Relaxed structures: Fddd TiGe2(111) on P63mc AlN(10-10)

4 cells of TiGe2(111) on 6 of AlN(10-10), with [10-1] along [0001]; the film is strained by −1.3% and −3.4% in the plane and +1.5% along its normal. The learned potential PET-MAD placed the film on the substrate, for up to three pairs of terminations. DFT then relaxed up to 6 Å on each side of the interface, with the rest of the substrate held and the rest of the film rigid, and the same atoms of each slab alone.

The strained slab of Fddd TiGe2(111) alone (48 Ge and 24 Ti atoms), relaxed in r2SCAN+rVV10:
72
Lattice="0 4.9718 0 -18.6094 0 0 0 0 24" pbc="T T F"
Ge -14.62 0.085 6.49
Ge -0.663 1.327 6.49
Ge -5.316 2.569 6.489
Ge -9.968 3.813 6.489
Ge -8.114 0.544 7.141
Ge -12.767 1.788 7.142
Ge -17.419 3.03 7.141
Ge -3.463 4.273 7.142
Ti -16.93 0.489 7.647
Ti -2.973 1.731 7.647
Ti -7.625 2.975 7.647
Ti -12.277 4.218 7.647
Ti -5.757 0.415 8.505
Ti -10.409 1.659 8.505
Ti -15.061 2.901 8.504
Ti -1.105 4.144 8.505
Ge -14.44 0.439 8.962
Ge -0.483 1.682 8.962
Ge -5.135 2.925 8.962
Ge -9.787 4.168 8.962
Ge -3.309 0.358 9.81
Ge -7.962 1.601 9.81
Ge -12.614 2.844 9.81
Ge -17.267 4.087 9.81
Ge -11.97 0.393 10.203
Ge -16.622 1.636 10.203
Ge -2.665 2.879 10.203
Ge -7.317 4.122 10.203
Ge -0.817 0.386 11.191
Ge -5.469 1.629 11.191
Ge -10.121 2.871 11.191
Ge -14.774 4.114 11.191
Ti -9.496 0.389 11.523
Ti -14.149 1.632 11.523
Ti -0.192 2.875 11.523
Ti -4.844 4.118 11.523
Ti -16.982 0.406 12.483
Ti -3.025 1.649 12.483
Ti -7.678 2.892 12.483
Ti -12.33 4.135 12.483
Ge -7.051 0.41 12.797
Ge -11.703 1.653 12.797
Ge -16.355 2.896 12.797
Ge -2.398 4.138 12.797
Ge -14.537 0.389 13.804
Ge -0.58 1.632 13.804
Ge -5.233 2.875 13.804
Ge -9.885 4.118 13.804
Ge -4.568 0.408 14.172
Ge -9.22 1.651 14.172
Ge -13.873 2.893 14.172
Ge -18.525 4.136 14.172
Ge -12.058 0.363 15.007
Ge -16.71 1.606 15.007
Ge -2.753 2.849 15.007
Ge -7.406 4.092 15.007
Ti -2.125 0.373 15.494
Ti -6.777 1.616 15.494
Ti -11.43 2.859 15.494
Ti -16.082 4.102 15.494
Ti -9.561 0.313 16.355
Ti -14.213 1.556 16.355
Ti -0.256 2.799 16.355
Ti -4.908 4.042 16.355
Ge -18.381 0.272 16.826
Ge -4.424 1.514 16.826
Ge -9.076 2.757 16.826
Ge -13.729 4 16.826
Ge -11.874 0.743 17.489
Ge -16.526 1.986 17.489
Ge -2.569 3.229 17.489
Ge -7.221 4.472 17.489
